Relaxed structures from a DFT study of O at the coincidence interface of Rh(111) with N-terminated TiN(111)

They can include metastable forms and reference structures, such as a clean host or a free molecule. Learned potentials proposed many of the starting structures, and made any amorphous part.

A slab (N52ORh96Ti39), relaxed in r2SCAN with the first 42 atoms held:
188
Lattice="10.7495 0 0 -5.3747 9.3093 0 0 0 32.72" pbc="T T F"
Ti 4.55 0.288 12.48
Ti 7.422 0.958 12.477
Ti -0.469 1.658 12.48
Ti 2.421 2.4 12.529
Ti 5.373 3.112 12.477
Ti 8.263 3.81 12.477
Ti 0.378 4.551 12.488
Ti 3.299 5.223 12.488
Ti 6.228 5.936 12.48
Ti -1.627 6.724 12.529
Ti 1.257 7.416 12.488
Ti 4.141 8.067 12.529
Ti -3.73 8.833 12.622
N 0.759 2.892 13.415
N 3.698 3.566 13.418
N -1.256 5.034 13.418
N 1.645 5.73 13.367
N 4.545 6.382 13.415
N -0.37 7.916 13.415
N 2.493 8.59 13.418
N 2.907 0.768 13.537
N 5.789 1.435 13.547
N 8.667 2.158 13.547
N 6.601 4.289 13.547
N -3.284 7.118 13.537
N 5.31 9.304 13.537
Rh 4.339 1.011 15.246
Rh 9.76 1.114 15.246
Rh 6.96 5.757 15.246
Rh 1.761 1.071 15.317
Rh 6.95 1.084 15.296
Rh 8.39 3.339 15.296
Rh 0.394 3.373 15.324
Rh 3.078 3.438 15.32
Rh 5.717 3.459 15.296
Rh -1.057 5.635 15.32
Rh 1.645 5.73 15.347
Rh 4.311 5.826 15.324
Rh -2.448 7.959 15.317
Rh 0.228 7.992 15.324
Rh 2.913 8.118 15.32
Rh 5.621 8.16 15.317
O 2.684 1.518 5.682
N 2.95 0.429 6.368
N 0.013 0.031 6.494
N 5.739 1.437 6.481
N 8.65 2.146 6.506
N 0.767 2.949 6.531
N 3.719 3.677 6.53
N 6.61 4.294 6.507
N -1.257 5.029 6.512
N 1.65 5.763 6.501
N 4.55 6.479 6.515
N -0.407 7.866 6.546
N 2.472 8.614 6.511
N -3.326 7.141 6.556
Ti 1.248 1.208 7.179
Ti 4.1 1.905 7.17
Ti 9.09 0.502 7.271
Ti 6.996 2.631 7.26
Ti -0.86 3.359 7.286
Ti 2.052 4.096 7.266
Ti 4.96 4.803 7.289
Ti -2.906 5.478 7.294
Ti -0.004 6.199 7.285
Ti 2.893 6.944 7.272
Ti 5.789 7.648 7.297
Ti 0.815 9.062 7.28
Ti -2.064 8.296 7.399
N 4.532 0.237 8.815
N 7.43 0.957 8.802
N -0.415 1.666 8.798
N 2.474 2.361 8.764
N 5.358 3.096 8.788
N 8.251 3.823 8.815
N 0.402 4.546 8.82
N 3.301 5.271 8.818
N 6.193 5.979 8.834
N -1.661 6.677 8.833
N 1.234 7.409 8.817
N 4.135 8.125 8.819
N -3.728 8.833 8.832
Ti 5.786 1.431 9.919
Ti 8.667 2.163 9.931
Ti 0.805 2.863 9.915
Ti 3.711 3.55 9.917
Ti 6.592 4.288 9.932
Ti -1.271 5.027 9.939
Ti 1.649 5.73 9.913
Ti 4.541 6.435 9.935
Ti 2.498 8.609 9.935
Ti 0.006 0.004 9.956
Ti 2.88 0.718 9.951
Ti -3.324 7.166 9.994
Ti -0.404 7.888 9.955
N -0.839 3.333 11.144
N 2.059 4.05 11.116
N 4.956 4.769 11.144
N -0.01 6.212 11.132
N 2.89 6.927 11.13
N 0.818 9.082 11.149
N 9.085 0.488 11.158
N 1.234 1.19 11.177
N 4.129 1.914 11.153
N 7.017 2.627 11.158
N -2.908 5.484 11.167
N 5.786 7.649 11.191
N -2.084 8.36 11.189
Rh 0.303 0.337 17.485
Rh 3.018 0.282 17.485
Rh 5.673 0.288 17.487
Rh 8.347 0.325 17.488
Rh -1.031 2.634 17.487
Rh 1.68 2.634 17.504
Rh 4.358 2.631 17.488
Rh 7.018 2.628 17.511
Rh -2.4 4.931 17.487
Rh 0.306 4.949 17.508
Rh 2.99 4.965 17.508
Rh 5.664 4.965 17.487
Rh -1.057 7.25 17.503
Rh -3.763 7.267 17.484
Rh 1.635 7.282 17.507
Rh 4.309 7.313 17.504
Rh 0.3 1.849 19.677
Rh 2.987 1.849 19.687
Rh 5.673 1.853 19.678
Rh 8.361 1.854 19.679
Rh -1.048 4.181 19.682
Rh 1.643 4.178 19.694
Rh 4.331 4.18 19.683
Rh 7.016 4.182 19.678
Rh -2.394 6.509 19.687
Rh 0.294 6.511 19.693
Rh 2.989 6.512 19.694
Rh 5.676 6.513 19.677
Rh -3.733 8.836 19.68
Rh -1.05 8.837 19.678
Rh 1.642 8.839 19.683
Rh 4.332 8.839 19.688
Rh 1.642 1.08 21.89
Rh 4.332 1.077 21.888
Rh 7.018 1.081 21.891
Rh 9.705 1.083 21.888
Rh 0.296 3.41 21.886
Rh 2.987 3.406 21.89
Rh 5.673 3.405 21.89
Rh 8.358 3.408 21.891
Rh -1.047 5.734 21.889
Rh 1.642 5.734 21.89
Rh 4.327 5.731 21.886
Rh 7.013 5.733 21.887
Rh -2.389 8.061 21.89
Rh 0.302 8.062 21.887
Rh 2.986 8.064 21.89
Rh 5.672 8.062 21.89
Rh 0.297 0.306 24.068
Rh 2.984 0.303 24.068
Rh 5.672 0.303 24.067
Rh 8.361 0.305 24.069
Rh -1.048 2.634 24.067
Rh 1.638 2.632 24.067
Rh 4.326 2.629 24.068
Rh 7.014 2.632 24.069
Rh -2.394 4.962 24.068
Rh 0.294 4.961 24.071
Rh 2.983 4.957 24.071
Rh 5.669 4.959 24.067
Rh -3.737 7.287 24.068
Rh -1.048 7.288 24.067
Rh 1.641 7.287 24.072
Rh 4.327 7.286 24.067
Rh 0.298 1.857 26.221
Rh 2.987 1.856 26.221
Rh 5.674 1.857 26.222
Rh 8.359 1.857 26.222
Rh -1.046 4.183 26.222
Rh 1.643 4.183 26.221
Rh 4.331 4.183 26.222
Rh 7.017 4.183 26.222
Rh -2.39 6.51 26.221
Rh 0.298 6.511 26.221
Rh 2.987 6.511 26.221
Rh 5.674 6.511 26.221
Rh -3.732 8.838 26.221
Rh -1.045 8.839 26.221
Rh 1.642 8.84 26.223
Rh 4.33 8.84 26.221

A slab (N52ORh96Ti39), relaxed in r2SCAN with the first 42 atoms held:
188
Lattice="10.7495 0 0 -5.3747 9.3093 0 0 0 32.72" pbc="T T F"
Ti 4.55 0.288 12.48
Ti 7.422 0.958 12.477
Ti -0.469 1.658 12.48
Ti 2.421 2.4 12.529
Ti 5.373 3.112 12.477
Ti 8.263 3.81 12.477
Ti 0.378 4.551 12.488
Ti 3.299 5.223 12.488
Ti 6.228 5.936 12.48
Ti -1.627 6.724 12.529
Ti 1.257 7.416 12.488
Ti 4.141 8.067 12.529
Ti -3.73 8.833 12.622
N 0.759 2.892 13.415
N 3.698 3.566 13.418
N -1.256 5.034 13.418
N 1.645 5.73 13.367
N 4.545 6.382 13.415
N -0.37 7.916 13.415
N 2.493 8.59 13.418
N 2.907 0.768 13.537
N 5.789 1.435 13.547
N 8.667 2.158 13.547
N 6.601 4.289 13.547
N -3.284 7.118 13.537
N 5.31 9.304 13.537
Rh 4.339 1.011 15.246
Rh 9.76 1.114 15.246
Rh 6.96 5.757 15.246
Rh 1.761 1.071 15.317
Rh 6.95 1.084 15.296
Rh 8.39 3.339 15.296
Rh 0.394 3.373 15.324
Rh 3.078 3.438 15.32
Rh 5.717 3.459 15.296
Rh -1.057 5.635 15.32
Rh 1.645 5.73 15.347
Rh 4.311 5.826 15.324
Rh -2.448 7.959 15.317
Rh 0.228 7.992 15.324
Rh 2.913 8.118 15.32
Rh 5.621 8.16 15.317
O 7.019 2.626 3.869
Ti 7.019 2.627 5.483
N 5.727 1.379 6.365
N 8.747 2.132 6.365
N 6.585 4.371 6.365
N 10.744 0.004 6.536
N 2.885 0.713 6.536
N 0.82 2.869 6.524
N 3.716 3.574 6.507
N -1.258 5.014 6.508
N 1.645 5.73 6.517
N 4.535 6.446 6.524
N -3.32 7.164 6.536
N -0.421 7.875 6.524
N 2.476 8.602 6.507
Ti 9.059 0.541 7.228
Ti 4.193 1.903 7.228
Ti -0.894 3.319 7.222
Ti 5.002 4.737 7.222
Ti -2.944 5.436 7.228
Ti 0.826 9.134 7.222
Ti 1.235 1.198 7.283
Ti 2.059 4.053 7.264
Ti -0.015 6.21 7.264
Ti 2.89 6.928 7.264
Ti 5.774 7.641 7.283
Ti -2.075 8.35 7.283
N 4.551 0.257 8.811
N -0.443 1.674 8.811
N 2.446 2.388 8.849
N 0.412 4.543 8.839
N 3.289 5.256 8.839
N 6.201 5.95 8.811
N -1.651 6.707 8.849
N 1.233 7.391 8.839
N 4.138 8.095 8.849
N 7.449 0.9 8.864
N 5.309 3.118 8.864
N 8.3 3.862 8.864
N -3.73 8.833 8.851
Ti 5.813 1.449 9.848
Ti 8.644 2.171 9.849
Ti 6.602 4.262 9.848
Ti 0.791 2.88 9.922
Ti 3.7 3.555 9.928
Ti -1.267 5.037 9.928
Ti 1.644 5.73 9.91
Ti 4.539 6.416 9.921
Ti -0.396 7.895 9.921
Ti 2.5 8.598 9.929
Ti 2.871 0.727 9.963
Ti -3.302 7.17 9.963
Ti 5.365 9.294 9.963
N 7.019 2.627 11.14
N -0.848 3.336 11.148
N 2.041 4.053 11.14
N 4.965 4.769 11.148
N -0.007 6.226 11.14
N 2.899 6.912 11.14
N 0.817 9.086 11.148
N 9.088 0.483 11.16
N 1.229 1.184 11.183
N 4.128 1.907 11.161
N -2.908 5.491 11.16
N 5.79 7.643 11.183
N -2.085 8.363 11.183
Rh 0.305 0.336 17.485
Rh 3.021 0.28 17.485
Rh 5.676 0.287 17.488
Rh 8.349 0.323 17.489
Rh -1.029 2.632 17.488
Rh 1.682 2.632 17.505
Rh 4.361 2.629 17.488
Rh 7.02 2.627 17.511
Rh -2.397 4.929 17.488
Rh 0.308 4.948 17.508
Rh 2.992 4.963 17.508
Rh 5.666 4.963 17.488
Rh -1.056 7.248 17.504
Rh -3.761 7.265 17.484
Rh 1.638 7.28 17.507
Rh 4.312 7.312 17.504
Rh 0.305 1.846 19.679
Rh 2.992 1.847 19.688
Rh 5.677 1.85 19.68
Rh 8.365 1.851 19.68
Rh -1.044 4.178 19.683
Rh 1.647 4.175 19.694
Rh 4.335 4.178 19.683
Rh 7.02 4.179 19.68
Rh -2.39 6.506 19.688
Rh 0.298 6.508 19.694
Rh 2.993 6.509 19.694
Rh 5.68 6.51 19.679
Rh -3.729 8.833 19.679
Rh -1.047 8.834 19.679
Rh 1.646 8.836 19.684
Rh 4.336 8.837 19.689
Rh 1.648 1.076 21.891
Rh 4.337 1.073 21.889
Rh 7.024 1.077 21.892
Rh 9.71 1.079 21.889
Rh 0.302 3.406 21.887
Rh 2.992 3.401 21.891
Rh 5.679 3.4 21.892
Rh 8.363 3.404 21.892
Rh -1.042 5.73 21.89
Rh 1.647 5.73 21.891
Rh 4.333 5.727 21.887
Rh 7.019 5.729 21.889
Rh -2.383 8.057 21.891
Rh 0.307 8.057 21.888
Rh 2.991 8.06 21.891
Rh 5.677 8.057 21.891
Rh 0.303 0.301 24.069
Rh 2.99 0.298 24.069
Rh 5.678 0.298 24.069
Rh 8.367 0.301 24.07
Rh -1.041 2.629 24.069
Rh 1.645 2.627 24.068
Rh 4.333 2.624 24.07
Rh 7.021 2.627 24.071
Rh -2.388 4.957 24.07
Rh 0.3 4.956 24.073
Rh 2.989 4.952 24.073
Rh 5.675 4.954 24.069
Rh -3.731 7.282 24.069
Rh -1.041 7.283 24.068
Rh 1.648 7.282 24.073
Rh 4.334 7.281 24.069
Rh 0.305 1.851 26.222
Rh 2.994 1.851 26.222
Rh 5.681 1.853 26.224
Rh 8.366 1.852 26.224
Rh -1.039 4.178 26.224
Rh 1.649 4.178 26.222
Rh 4.338 4.178 26.223
Rh 7.024 4.178 26.224
Rh -2.383 6.505 26.222
Rh 0.305 6.506 26.222
Rh 2.994 6.506 26.222
Rh 5.68 6.506 26.222
Rh -3.725 8.833 26.222
Rh -1.038 8.834 26.222
Rh 1.649 8.835 26.224
Rh 4.336 8.835 26.223
